Relaxed structures from a DFT study of the etch step HF(g) → F (on 1 Si) + H (on 1 N), with the surface's N-Si parted (HF splitting its H-F bond, starting over Si and N) on bare β-Si3N4(10-10)

They can include metastable forms, forms that only their symmetry keeps from distorting, and reference structures, such as a clean host or a free molecule. Many lattices were held, and may come from another functional. Learned potentials proposed many of the starting structures, and made any amorphous part.

A slab (1 F, 13 H, 48 N and 36 Si atoms), relaxed in r2SCAN+rVV10 with the first 48 atoms held:
98
Lattice="11.5584 0 0 -1.5723 11.451 0 0 0 22.5" pbc="T T F"
H 10.957 0.417 6
H 8.768 2.325 6
H 6.58 4.234 6
H 4.391 6.142 6
H 2.203 8.051 6
H 0.014 9.96 6
H 4.838 0.961 7.159
H 2.649 2.869 7.159
H 0.461 4.778 7.159
H 9.831 6.686 7.159
H 7.642 8.595 7.159
H 5.454 10.504 7.159
Si 10.872 0.317 7.477
Si 8.683 2.225 7.477
Si 6.495 4.134 7.477
Si 4.306 6.042 7.477
Si 2.118 7.951 7.477
Si -0.071 9.859 7.477
N 5.232 0.477 7.955
N 9.247 0.663 7.975
N 3.044 2.386 7.955
N 7.058 2.571 7.975
N 0.855 4.294 7.955
N 4.87 4.48 7.975
N 10.225 6.203 7.955
N 2.681 6.388 7.975
N 8.037 8.111 7.955
N 0.493 8.297 7.975
N 5.848 10.02 7.955
N 9.863 10.205 7.975
N 0.355 1.511 8.179
N 9.725 3.42 8.179
N 7.536 5.328 8.179
N 5.348 7.237 8.179
N 3.159 9.145 8.179
N 0.971 11.054 8.179
Si 1.998 1.187 8.629
Si -0.191 3.095 8.629
Si 9.18 5.003 8.629
Si 6.991 6.912 8.629
Si 4.803 8.82 8.629
Si 2.614 10.729 8.629
Si 6.138 1.516 8.997
Si 3.95 3.425 8.997
Si 1.761 5.333 8.997
Si -0.427 7.242 8.997
Si 8.943 9.15 8.997
Si 6.754 11.059 8.997
N 7.28 0.61 9.901
N 5.07 2.523 9.903
N 2.897 4.422 9.902
N 0.686 6.331 9.901
N 10.076 8.235 9.899
N 7.871 10.151 9.904
N 2.783 10.896 10.35
N -0.035 3.246 10.362
N 7.145 7.063 10.362
N 1.968 1.126 10.476
N 9.159 4.957 10.472
N 4.768 8.764 10.475
Si 3.469 0.539 11.403
Si 1.202 2.535 11.403
Si 10.654 4.381 11.402
Si 8.384 6.359 11.402
Si 6.27 8.197 11.402
Si 3.982 10.17 11.404
Si 7.383 0.752 11.647
Si 5.213 2.642 11.649
Si 3.008 4.578 11.648
Si 0.841 6.471 11.639
Si 10.199 8.392 11.637
Si 8.025 10.279 11.65
Si 8.083 3.73 11.828
Si 3.703 7.563 11.816
Si -0.654 11.363 11.815
N 6.975 2.473 11.868
N 2.599 6.297 11.862
N 9.787 10.108 11.862
N 9.101 0.491 12.008
N 4.724 4.308 12.008
N 0.346 8.123 12.017
Si 10.164 1.694 12.293
Si 5.783 5.515 12.292
N 0.221 1.364 12.356
N 4.264 1.55 12.376
N 9.622 3.253 12.357
N 2.069 3.478 12.378
N 7.402 5.188 12.358
N -0.099 5.376 12.382
N 5.238 7.07 12.354
N 9.261 7.295 12.379
N 3.014 9.006 12.364
N 7.081 9.185 12.381
N 0.87 10.875 12.361
N 4.873 11.101 12.372
Si 1.386 9.304 12.513
H 0.413 8.198 14.375
F 1.04 8.907 14.426

A slab (1 F, 13 H, 48 N and 36 Si atoms), relaxed in r2SCAN+rVV10 with the first 48 atoms held:
98
Lattice="11.5584 0 0 -1.5723 11.451 0 0 0 22.5" pbc="T T F"
H 10.957 0.417 6
H 8.768 2.325 6
H 6.58 4.234 6
H 4.391 6.142 6
H 2.203 8.051 6
H 0.014 9.96 6
H 4.838 0.961 7.159
H 2.649 2.869 7.159
H 0.461 4.778 7.159
H 9.831 6.686 7.159
H 7.642 8.595 7.159
H 5.454 10.504 7.159
Si 10.872 0.317 7.477
Si 8.683 2.225 7.477
Si 6.495 4.134 7.477
Si 4.306 6.042 7.477
Si 2.118 7.951 7.477
Si -0.071 9.859 7.477
N 5.232 0.477 7.955
N 9.247 0.663 7.975
N 3.044 2.386 7.955
N 7.058 2.571 7.975
N 0.855 4.294 7.955
N 4.87 4.48 7.975
N 10.225 6.203 7.955
N 2.681 6.388 7.975
N 8.037 8.111 7.955
N 0.493 8.297 7.975
N 5.848 10.02 7.955
N 9.863 10.205 7.975
N 0.355 1.511 8.179
N 9.725 3.42 8.179
N 7.536 5.328 8.179
N 5.348 7.237 8.179
N 3.159 9.145 8.179
N 0.971 11.054 8.179
Si 1.998 1.187 8.629
Si -0.191 3.095 8.629
Si 9.18 5.003 8.629
Si 6.991 6.912 8.629
Si 4.803 8.82 8.629
Si 2.614 10.729 8.629
Si 6.138 1.516 8.997
Si 3.95 3.425 8.997
Si 1.761 5.333 8.997
Si -0.427 7.242 8.997
Si 8.943 9.15 8.997
Si 6.754 11.059 8.997
N 7.277 0.608 9.901
N 5.069 2.521 9.903
N 2.897 4.42 9.9
N 0.679 6.322 9.904
N 10.077 8.238 9.898
N 7.872 10.154 9.903
N -0.033 3.252 10.361
N 7.146 7.064 10.359
N 2.771 10.883 10.358
N 1.973 1.135 10.473
N 9.16 4.956 10.471
N 4.778 8.771 10.472
Si 3.472 0.559 11.401
Si 1.204 2.539 11.401
Si 10.648 4.377 11.392
Si 8.382 6.36 11.399
Si 6.275 8.198 11.4
Si 4.003 10.175 11.4
Si 7.388 0.758 11.648
Si 3.013 4.579 11.647
Si 0.859 6.486 11.636
Si 10.195 8.395 11.643
Si 8.026 10.283 11.65
Si 5.218 2.648 11.65
Si 8.084 3.733 11.837
N 2.607 6.298 11.844
Si 3.712 7.555 11.835
Si -0.664 11.366 11.831
N 6.98 2.476 11.865
N 9.785 10.112 11.86
N 9.106 0.497 12.008
N 4.728 4.313 12.007
N 0.355 8.139 11.975
Si 10.166 1.697 12.312
Si 5.785 5.515 12.314
Si 1.409 9.327 12.339
N 0.224 1.372 12.358
N 4.269 1.559 12.378
N 9.627 3.259 12.363
N 2.062 3.489 12.376
N 7.404 5.19 12.359
N -0.1 5.385 12.368
N 5.247 7.073 12.359
N 9.268 7.285 12.373
N 3.027 9.008 12.364
N 7.086 9.185 12.378
N 0.87 10.887 12.363
N 4.88 11.108 12.375
H 0.214 5.924 13.905
F 0.667 6.484 14.554

A slab (1 F, 13 H, 48 N and 36 Si atoms), relaxed in r2SCAN+rVV10 with the first 48 atoms held:
98
Lattice="11.5584 0 0 -1.5723 11.451 0 0 0 22.5" pbc="T T F"
H 10.957 0.417 6
H 8.768 2.325 6
H 6.58 4.234 6
H 4.391 6.142 6
H 2.203 8.051 6
H 0.014 9.96 6
H 4.838 0.961 7.159
H 2.649 2.869 7.159
H 0.461 4.778 7.159
H 9.831 6.686 7.159
H 7.642 8.595 7.159
H 5.454 10.504 7.159
Si 10.872 0.317 7.477
Si 8.683 2.225 7.477
Si 6.495 4.134 7.477
Si 4.306 6.042 7.477
Si 2.118 7.951 7.477
Si -0.071 9.859 7.477
N 5.232 0.477 7.955
N 9.247 0.663 7.975
N 3.044 2.386 7.955
N 7.058 2.571 7.975
N 0.855 4.294 7.955
N 4.87 4.48 7.975
N 10.225 6.203 7.955
N 2.681 6.388 7.975
N 8.037 8.111 7.955
N 0.493 8.297 7.975
N 5.848 10.02 7.955
N 9.863 10.205 7.975
N 0.355 1.511 8.179
N 9.725 3.42 8.179
N 7.536 5.328 8.179
N 5.348 7.237 8.179
N 3.159 9.145 8.179
N 0.971 11.054 8.179
Si 1.998 1.187 8.629
Si -0.191 3.095 8.629
Si 9.18 5.003 8.629
Si 6.991 6.912 8.629
Si 4.803 8.82 8.629
Si 2.614 10.729 8.629
Si 6.138 1.516 8.997
Si 3.95 3.425 8.997
Si 1.761 5.333 8.997
Si -0.427 7.242 8.997
Si 8.943 9.15 8.997
Si 6.754 11.059 8.997
N 7.278 0.615 9.921
N 5.074 2.522 9.923
N 2.889 4.415 9.909
N 0.713 6.373 9.924
N 10.108 8.262 9.922
N 7.865 10.144 9.911
N 2.773 10.883 10.329
N -0.078 3.214 10.363
N 9.272 5.082 10.385
N 7.121 7.018 10.363
N 1.935 1.101 10.459
N 4.749 8.728 10.459
Si 10.577 4.367 11.347
Si 8.383 6.28 11.346
Si 3.399 0.451 11.382
Si 1.16 2.486 11.392
Si 6.227 8.148 11.392
Si 3.907 10.087 11.383
Si 7.314 0.648 11.679
Si 5.118 2.559 11.683
Si 2.972 4.516 11.664
Si 0.826 6.367 11.66
Si 10.095 8.362 11.659
Si 7.969 10.235 11.666
Si 3.64 7.503 11.828
Si -0.705 11.293 11.824
N 2.562 6.221 11.911
N 9.716 10.062 11.909
N 9.039 0.437 12.05
N 6.853 2.334 12.037
N 4.679 4.238 12.049
Si 7.932 3.556 12.154
N 0.171 1.311 12.329
Si 10.118 1.638 12.259
N 9.551 3.204 12.326
N 7.364 5.112 12.325
Si 5.736 5.461 12.257
N 5.193 7.012 12.328
N 2.909 8.933 12.283
N 0.812 10.758 12.276
N 4.159 1.466 12.378
N 2.018 3.425 12.376
N -0.154 5.301 12.379
N 9.191 7.231 12.378
N 0.237 7.998 12.352
N 7.038 9.125 12.379
N 4.809 10.984 12.375
Si 1.367 9.282 12.874
H -0.143 7.566 13.215
F 1.275 9.179 14.446

A slab (1 F, 13 H, 48 N and 36 Si atoms), relaxed in r2SCAN+rVV10 with the first 48 atoms held:
98
Lattice="11.5584 0 0 -1.5723 11.451 0 0 0 22.5" pbc="T T F"
H 10.957 0.417 6
H 8.768 2.325 6
H 6.58 4.234 6
H 4.391 6.142 6
H 2.203 8.051 6
H 0.014 9.96 6
H 4.838 0.961 7.159
H 2.649 2.869 7.159
H 0.461 4.778 7.159
H 9.831 6.686 7.159
H 7.642 8.595 7.159
H 5.454 10.504 7.159
Si 10.872 0.317 7.477
Si 8.683 2.225 7.477
Si 6.495 4.134 7.477
Si 4.306 6.042 7.477
Si 2.118 7.951 7.477
Si -0.071 9.859 7.477
N 5.232 0.477 7.955
N 9.247 0.663 7.975
N 3.044 2.386 7.955
N 7.058 2.571 7.975
N 0.855 4.294 7.955
N 4.87 4.48 7.975
N 10.225 6.203 7.955
N 2.681 6.388 7.975
N 8.037 8.111 7.955
N 0.493 8.297 7.975
N 5.848 10.02 7.955
N 9.863 10.205 7.975
N 0.355 1.511 8.179
N 9.725 3.42 8.179
N 7.536 5.328 8.179
N 5.348 7.237 8.179
N 3.159 9.145 8.179
N 0.971 11.054 8.179
Si 1.998 1.187 8.629
Si -0.191 3.095 8.629
Si 9.18 5.003 8.629
Si 6.991 6.912 8.629
Si 4.803 8.82 8.629
Si 2.614 10.729 8.629
Si 6.138 1.516 8.997
Si 3.95 3.425 8.997
Si 1.761 5.333 8.997
Si -0.427 7.242 8.997
Si 8.943 9.15 8.997
Si 6.754 11.059 8.997
N 7.265 0.593 9.907
N 5.075 2.527 9.899
N 2.905 4.431 9.897
N 0.69 6.336 9.897
N 10.079 8.24 9.894
N 7.863 10.145 9.905
N -0.026 3.25 10.359
N 7.142 7.067 10.363
N 2.775 10.871 10.355
N 1.983 1.138 10.471
N 9.16 4.957 10.472
N 4.723 8.746 10.501
Si 3.453 0.522 11.42
Si 1.216 2.541 11.399
Si 10.675 4.395 11.399
Si 8.404 6.372 11.4
Si 6.294 8.193 11.419
Si 4.006 10.22 11.364
Si 5.22 2.647 11.643
Si 3.015 4.596 11.638
Si 0.847 6.52 11.642
Si 10.249 8.409 11.637
Si 7.4 0.766 11.654
Si 8.041 10.285 11.651
Si 8.101 3.744 11.819
N 2.618 6.336 11.832
Si 3.746 7.567 11.774
Si -0.643 11.363 11.837
N 6.988 2.484 11.859
N 9.793 10.118 11.855
N 9.114 0.502 12.003
N 4.734 4.32 12.002
N 0.41 8.179 11.979
Si 10.179 1.706 12.294
Si 5.799 5.516 12.307
N 0.233 1.375 12.353
N 4.293 1.532 12.36
N 9.637 3.264 12.353
N 2.087 3.489 12.369
N 7.418 5.2 12.36
N -0.077 5.396 12.366
N 5.255 7.078 12.374
N 9.278 7.321 12.358
N 7.075 9.207 12.388
N 0.874 10.878 12.365
N 4.895 11.096 12.381
N 3.081 9.05 12.52
Si 1.306 9.309 12.826
H 3.562 9.225 13.414
F 1.277 9.135 14.396
